Relaxed structures from a DFT study of these cases:
- Mo in place of one Al atom in the top plane of the Al-terminated θ-CuAl2(001) surface
- Mo in place of one Al atom 2.3 Å below the Al-terminated θ-CuAl2(001) surface
- Mo in place of one Al atom 4.7 Å below the Al-terminated θ-CuAl2(001) surface

They can include metastable forms, forms that only their symmetry keeps from distorting, and reference structures, such as a clean host or a free molecule. Many lattices were held, and may come from another functional. Learned potentials proposed many of the starting structures, and made any amorphous part.

A slab (47 Al, 20 Cu and 1 Mo atoms), relaxed in rev-vdW-DF2 with the first 24 atoms held:
68
Lattice="8.5418 0 0 0 8.5418 0 0 0 25.7" pbc="T T F"
Al 2.135 0.783 5.5
Al 5.054 2.135 5.5
Al 7.758 2.135 5.5
Al 2.135 3.488 5.5
Al 6.406 5.054 5.5
Al 0.783 6.406 5.5
Al 3.488 6.406 5.5
Al 6.406 7.758 5.5
Cu 0 0 6.717
Cu 4.271 0 6.717
Cu 0 4.271 6.717
Cu 4.271 4.271 6.717
Al 6.406 0.783 7.934
Al 0.783 2.135 7.934
Al 3.488 2.135 7.934
Al 6.406 3.488 7.934
Al 2.135 5.054 7.934
Al 5.054 6.406 7.934
Al 7.758 6.406 7.934
Al 2.135 7.758 7.934
Cu 0 0 9.15
Cu 4.271 0 9.15
Cu 0 4.271 9.15
Cu 4.271 4.271 9.15
Al 2.143 0.773 10.365
Al 5.038 2.136 10.355
Al 7.767 2.135 10.353
Al 2.144 3.498 10.366
Al 6.406 5.034 10.366
Al 0.785 6.406 10.352
Al 3.504 6.407 10.382
Al 6.406 7.779 10.366
Cu 4.278 0.012 11.572
Cu 0.013 4.273 11.552
Cu 4.278 4.26 11.572
Cu 0.013 8.54 11.552
Al 0.794 2.135 12.745
Al 7.744 6.406 12.732
Al 6.423 0.79 12.767
Al 3.513 2.136 12.78
Al 6.422 3.481 12.767
Al 2.167 5.056 12.761
Al 5.027 6.406 12.787
Al 2.167 7.756 12.761
Cu 4.278 0.015 14.016
Cu 0.038 4.285 13.963
Cu 4.278 4.254 14.017
Cu 0.039 8.527 13.963
Al 2.137 0.782 15.141
Al 7.767 2.134 15.14
Al 2.137 3.486 15.139
Al 6.441 5.03 15.068
Al 0.948 6.406 15.125
Al 6.441 7.78 15.067
Al 5.08 2.135 15.235
Al 3.816 6.406 15.432
Cu 0 4.384 16.453
Cu 8.54 8.425 16.454
Cu 4.351 0.037 16.562
Cu 4.351 4.232 16.563
Mo 6.076 6.406 17.182
Al 3.22 2.135 17.405
Al 0.551 2.134 17.537
Al 2.238 5.032 17.46
Al 2.238 7.78 17.461
Al 6.505 0.702 17.62
Al 6.505 3.569 17.621
Al 8.476 6.403 18.022

A slab (47 Al, 20 Cu and 1 Mo atoms), relaxed in rev-vdW-DF2 with the first 24 atoms held:
68
Lattice="8.5418 0 0 0 8.5418 0 0 0 25.7" pbc="T T F"
Al 2.135 0.783 5.5
Al 5.054 2.135 5.5
Al 7.758 2.135 5.5
Al 2.135 3.488 5.5
Al 6.406 5.054 5.5
Al 0.783 6.406 5.5
Al 3.488 6.406 5.5
Al 6.406 7.758 5.5
Cu 0 0 6.717
Cu 4.271 0 6.717
Cu 0 4.271 6.717
Cu 4.271 4.271 6.717
Al 6.406 0.783 7.934
Al 0.783 2.135 7.934
Al 3.488 2.135 7.934
Al 6.406 3.488 7.934
Al 2.135 5.054 7.934
Al 5.054 6.406 7.934
Al 7.758 6.406 7.934
Al 2.135 7.758 7.934
Cu 0 0 9.15
Cu 4.271 0 9.15
Cu 0 4.271 9.15
Cu 4.271 4.271 9.15
Al 5.08 2.135 10.319
Al 6.422 5.042 10.349
Al 6.422 7.77 10.348
Al 2.142 0.777 10.358
Al 7.791 2.135 10.368
Al 2.142 3.494 10.358
Al 0.78 6.406 10.365
Al 3.507 6.406 10.378
Cu 4.309 0.009 11.54
Cu 4.309 4.262 11.54
Cu 0.023 4.285 11.591
Cu 0.023 8.527 11.591
Al 3.511 2.135 12.719
Al 5.082 6.406 12.747
Al 6.459 0.772 12.773
Al 0.786 2.135 12.787
Al 6.459 3.498 12.773
Al 2.188 5.074 12.757
Al 7.783 6.406 12.844
Al 2.187 7.738 12.757
Cu 4.327 0.026 13.964
Cu 4.327 4.244 13.964
Cu 0.034 8.507 14.05
Cu 0.034 4.306 14.05
Al 5.313 2.135 14.939
Al 2.239 0.778 15.022
Al 2.24 3.492 15.022
Al 6.396 5.022 15.219
Al 1.042 6.406 15.174
Al 3.765 6.406 15.152
Al 6.397 7.789 15.219
Al 8.027 2.135 15.268
Cu 0.328 0.025 16.576
Cu 4.448 0.479 16.572
Cu 4.448 3.79 16.572
Cu 0.33 4.243 16.578
Mo 5.33 6.405 17.272
Al 2.558 2.135 17.389
Al 2.592 5.114 17.418
Al 2.591 7.699 17.418
Al 7.951 6.404 17.452
Al 6.577 0.17 17.902
Al 6.577 4.098 17.901
Al 8.445 2.135 18.002

A slab (47 Al, 20 Cu and 1 Mo atoms), relaxed in rev-vdW-DF2 with the first 24 atoms held:
68
Lattice="8.5418 0 0 0 8.5418 0 0 0 25.7" pbc="T T F"
Al 2.135 0.783 5.5
Al 5.054 2.135 5.5
Al 7.758 2.135 5.5
Al 2.135 3.488 5.5
Al 6.406 5.054 5.5
Al 0.783 6.406 5.5
Al 3.488 6.406 5.5
Al 6.406 7.758 5.5
Cu 0 0 6.717
Cu 4.271 0 6.717
Cu 0 4.271 6.717
Cu 4.271 4.271 6.717
Al 6.406 0.783 7.934
Al 0.783 2.135 7.934
Al 3.488 2.135 7.934
Al 6.406 3.488 7.934
Al 2.135 5.054 7.934
Al 5.054 6.406 7.934
Al 7.758 6.406 7.934
Al 2.135 7.758 7.934
Cu 0 0 9.15
Cu 4.271 0 9.15
Cu 0 4.271 9.15
Cu 4.271 4.271 9.15
Al 7.766 2.136 10.348
Al 2.151 0.774 10.385
Al 5.043 2.136 10.365
Al 2.151 3.496 10.385
Al 6.422 5.046 10.371
Al 0.781 6.407 10.354
Al 3.505 6.406 10.388
Al 6.422 7.767 10.371
Cu 0.028 0.009 11.547
Cu 0.028 4.263 11.547
Cu 4.287 4.285 11.568
Cu 4.287 8.528 11.567
Al 6.484 0.787 12.73
Al 0.836 2.136 12.717
Al 6.484 3.487 12.73
Al 5.205 6.407 12.741
Al 3.564 2.136 12.778
Al 2.157 5.071 12.81
Al 7.943 6.407 12.846
Al 2.156 7.741 12.81
Cu 0.091 0.103 13.973
Cu 0.091 4.169 13.974
Cu 4.426 4.275 13.963
Cu 4.426 8.541 13.961
Al 5.235 2.138 15.109
Al 6.63 5.064 15.132
Mo 0.988 6.406 15.099
Al 3.587 6.409 15.128
Al 6.629 7.755 15.129
Al 2.271 0.709 15.165
Al 2.273 3.567 15.167
Al 7.927 2.136 15.252
Cu 4.484 4.281 16.415
Cu 4.479 8.54 16.412
Cu 0.194 0.05 16.531
Cu 0.196 4.224 16.534
Al 7.851 6.41 17.341
Al 2.336 5.125 17.437
Al 5.186 6.412 17.434
Al 2.333 7.704 17.442
Al 6.573 0.818 17.453
Al 1.178 2.137 17.463
Al 3.829 2.14 17.506
Al 6.576 3.447 17.45

A slab (47 Al, 20 Cu and 1 Mo atoms), relaxed in rev-vdW-DF2 with the first 24 atoms held:
68
Lattice="8.5418 0 0 0 8.5418 0 0 0 25.7" pbc="T T F"
Al 2.135 0.783 5.5
Al 5.054 2.135 5.5
Al 7.758 2.135 5.5
Al 2.135 3.488 5.5
Al 6.406 5.054 5.5
Al 0.783 6.406 5.5
Al 3.488 6.406 5.5
Al 6.406 7.758 5.5
Cu 0 0 6.717
Cu 4.271 0 6.717
Cu 0 4.271 6.717
Cu 4.271 4.271 6.717
Al 6.406 0.783 7.934
Al 0.783 2.135 7.934
Al 3.488 2.135 7.934
Al 6.406 3.488 7.934
Al 2.135 5.054 7.934
Al 5.054 6.406 7.934
Al 7.758 6.406 7.934
Al 2.135 7.758 7.934
Cu 0 0 9.15
Cu 4.271 0 9.15
Cu 0 4.271 9.15
Cu 4.271 4.271 9.15
Al 2.084 0.783 10.347
Al 7.73 2.135 10.332
Al 2.083 3.487 10.347
Al 3.355 6.406 10.339
Al 4.998 2.135 10.377
Al 6.404 5.073 10.391
Al 6.404 7.741 10.392
Al 0.609 6.406 10.492
Cu 4.158 0.005 11.54
Cu 4.158 4.265 11.54
Cu 8.488 0.075 11.559
Cu 8.488 4.196 11.558
Al 3.418 2.134 12.725
Al 1.988 5.061 12.748
Al 4.884 6.406 12.731
Mo 7.436 6.407 12.715
Al 1.989 7.752 12.748
Al 6.335 0.716 12.758
Al 0.728 2.135 12.77
Al 6.335 3.552 12.755
Cu 4.15 0.008 13.955
Cu 8.466 0.053 14.007
Cu 8.465 4.216 14.004
Cu 4.149 4.261 13.953
Al 4.97 2.135 15.111
Al 6.359 5.09 15.101
Al 0.583 6.405 15.066
Al 3.314 6.404 15.101
Al 6.359 7.717 15.104
Al 2.049 0.795 15.163
Al 7.669 2.134 15.197
Al 2.046 3.471 15.159
Cu 4.181 4.303 16.394
Cu 4.183 8.503 16.397
Cu 8.441 0.034 16.513
Cu 8.442 4.231 16.51
Al 6.275 0.81 17.418
Al 0.882 2.133 17.446
Al 6.273 3.469 17.422
Al 2.033 5.102 17.399
Al 5.016 6.402 17.39
Al 2.033 7.7 17.397
Al 3.521 2.133 17.455
Al 7.637 6.402 17.458
